Relaxed structures from a DFT study of atomic O adsorbed on bare amorphous HfO2

They can include metastable forms and reference structures, such as a clean host or a free molecule. Learned potentials proposed many of the starting structures, and made any amorphous part.

A slab (H6Hf28O60), relaxed in r2SCAN+rVV10 with the first 49 atoms held:
94
Lattice="11.0452 0 0 -0.3012 10.8186 0 0 0 28" pbc="T T F"
H 3.936 6.808 5
O 4.146 7.473 5.655
H 0.503 1.544 6.021
H 2.618 3.776 6.006
O 1.034 0.885 6.479
O 1.971 3.436 6.627
H 6.892 8.544 6.691
O 1.544 9.102 6.869
O 9.528 8.735 7.066
Hf 3.057 7.979 7.209
H 4.377 10.627 7.22
O 2.018 6.307 7.3
O 4.565 9.685 7.311
O 6.901 8.257 7.61
Hf -0.088 9.996 7.559
O 10.165 4.413 7.75
Hf 2.333 1.742 7.914
O 4.261 1.958 7.916
Hf 1.026 4.792 7.981
H 6.879 6.044 7.958
O 9.872 0.572 8.287
O 6.962 5.309 8.578
O 7.571 2.533 8.751
Hf 8.725 8.243 8.782
O 1.72 0.124 8.932
Hf 5.617 9.168 9.042
O 1.548 3.061 9.13
Hf 8.717 4.309 9.109
O 3.958 7.954 9.117
Hf 5.618 2.347 9.356
O 9.403 6.454 9.389
O 10.53 9.066 9.431
O 5.564 0.263 9.567
Hf 8.797 1.012 9.78
O 7.66 9.826 9.836
O 0.983 5.385 9.872
O 5.046 4.194 9.951
O 6.887 7.56 9.973
O 9.74 2.813 10.215
Hf 6.206 5.764 10.69
O 1.466 8.172 10.661
Hf 0.733 10.249 10.7
Hf -0.152 6.857 10.828
Hf 0.517 3.438 10.92
O 7.726 4.499 10.956
O 4.279 2.079 11.061
O 6.846 1.814 11.203
Hf 3.387 7.977 11.179
O 5.192 9.052 11.168
O 9.912 0.168 11.302
O 4.128 6.125 11.326
O 0.962 1.48 11.371
O 2.823 10.19 11.494
Hf 5.116 0.28 11.616
O 10.309 5.037 11.601
Hf 3.949 3.959 11.717
Hf 7.386 8.732 11.747
O 9.418 8.067 11.865
O 2.001 4.101 12.209
O 6.768 6.911 12.412
O 5.731 4.495 12.613
O 6.633 10.427 12.608
Hf 7.413 3.108 12.669
O 0.459 9.886 12.754
O 0.525 6.795 12.88
Hf 10.713 1.024 13.027
O 10.949 3.087 13.249
O 3.055 8.157 13.239
O 8.697 1.639 13.42
O 4.391 0.417 13.464
O 3.832 3.04 13.588
Hf 10.392 5.078 13.582
O 8.397 4.703 13.672
Hf 10.249 8.586 13.814
Hf 2.331 10.137 13.855
O 7.938 8.671 13.96
O 1.522 1.189 14.076
Hf 1.947 3.184 14.176
Hf 7.633 6.556 14.178
O 6.294 2.637 14.282
Hf 1.979 6.812 14.292
Hf 7.596 10.777 14.3
O 3.523 5.54 14.531
O 9.658 10.45 14.46
O 9.623 6.762 14.619
Hf 5.125 4.388 14.68
O 0.969 4.957 14.806
O 1.011 8.481 14.909
Hf 4.758 1.16 15.267
O 6.353 5.794 15.375
O 6.491 0.228 15.614
O 3.143 10.531 15.607
O 3.036 2.575 15.958
O 4.405 3.088 16.196

A slab (H6Hf28O60), relaxed in r2SCAN+rVV10 with the first 49 atoms held:
94
Lattice="11.0452 0 0 -0.3012 10.8186 0 0 0 28" pbc="T T F"
H 3.936 6.808 5
O 4.146 7.473 5.655
H 0.503 1.544 6.021
H 2.618 3.776 6.006
O 1.034 0.885 6.479
O 1.971 3.436 6.627
H 6.892 8.544 6.691
O 1.544 9.102 6.869
O 9.528 8.735 7.066
Hf 3.057 7.979 7.209
H 4.377 10.627 7.22
O 2.018 6.307 7.3
O 4.565 9.685 7.311
O 6.901 8.257 7.61
Hf -0.088 9.996 7.559
O 10.165 4.413 7.75
Hf 2.333 1.742 7.914
O 4.261 1.958 7.916
Hf 1.026 4.792 7.981
H 6.879 6.044 7.958
O 9.872 0.572 8.287
O 6.962 5.309 8.578
O 7.571 2.533 8.751
Hf 8.725 8.243 8.782
O 1.72 0.124 8.932
Hf 5.617 9.168 9.042
O 1.548 3.061 9.13
Hf 8.717 4.309 9.109
O 3.958 7.954 9.117
Hf 5.618 2.347 9.356
O 9.403 6.454 9.389
O 10.53 9.066 9.431
O 5.564 0.263 9.567
Hf 8.797 1.012 9.78
O 7.66 9.826 9.836
O 0.983 5.385 9.872
O 5.046 4.194 9.951
O 6.887 7.56 9.973
O 9.74 2.813 10.215
Hf 6.206 5.764 10.69
O 1.466 8.172 10.661
Hf 0.733 10.249 10.7
Hf -0.152 6.857 10.828
Hf 0.517 3.438 10.92
O 7.726 4.499 10.956
O 4.279 2.079 11.061
O 6.846 1.814 11.203
Hf 3.387 7.977 11.179
O 5.192 9.052 11.168
O 9.921 0.176 11.304
O 4.149 6.13 11.3
O 0.964 1.491 11.388
O 2.819 10.211 11.442
Hf 5.091 0.275 11.603
O 10.313 5.044 11.616
Hf 3.968 3.97 11.743
Hf 7.381 8.718 11.747
O 9.426 8.076 11.856
O 2.002 4.087 12.204
O 6.763 6.887 12.417
O 6.661 10.424 12.586
Hf 7.388 3.091 12.681
O 5.722 4.432 12.659
O 0.467 9.905 12.765
O 0.511 6.815 12.887
Hf 10.722 1.03 13.032
O 3.046 8.212 13.228
O 10.945 3.101 13.264
O 8.709 1.631 13.43
O 4.443 0.232 13.489
O 3.804 2.894 13.578
Hf 10.377 5.084 13.596
O 8.386 4.677 13.692
Hf 10.245 8.558 13.803
O 7.937 8.638 13.948
Hf 2.294 10.137 13.919
O 1.52 1.222 14.125
Hf 1.938 3.218 14.137
O 3.546 5.561 14.132
Hf 7.567 6.494 14.194
Hf 2.002 6.806 14.244
O 6.263 2.558 14.297
Hf 7.642 10.734 14.275
O 9.678 10.426 14.456
O 9.581 6.748 14.62
Hf 4.965 4.276 14.763
O 0.984 4.991 14.804
O 1.034 8.501 14.9
Hf 4.905 1.04 15.229
O 6.249 5.705 15.352
O 6.581 0.106 15.651
O 3.09 10.665 15.668
O 3.194 3.625 15.96
O 4.411 2.841 16.246
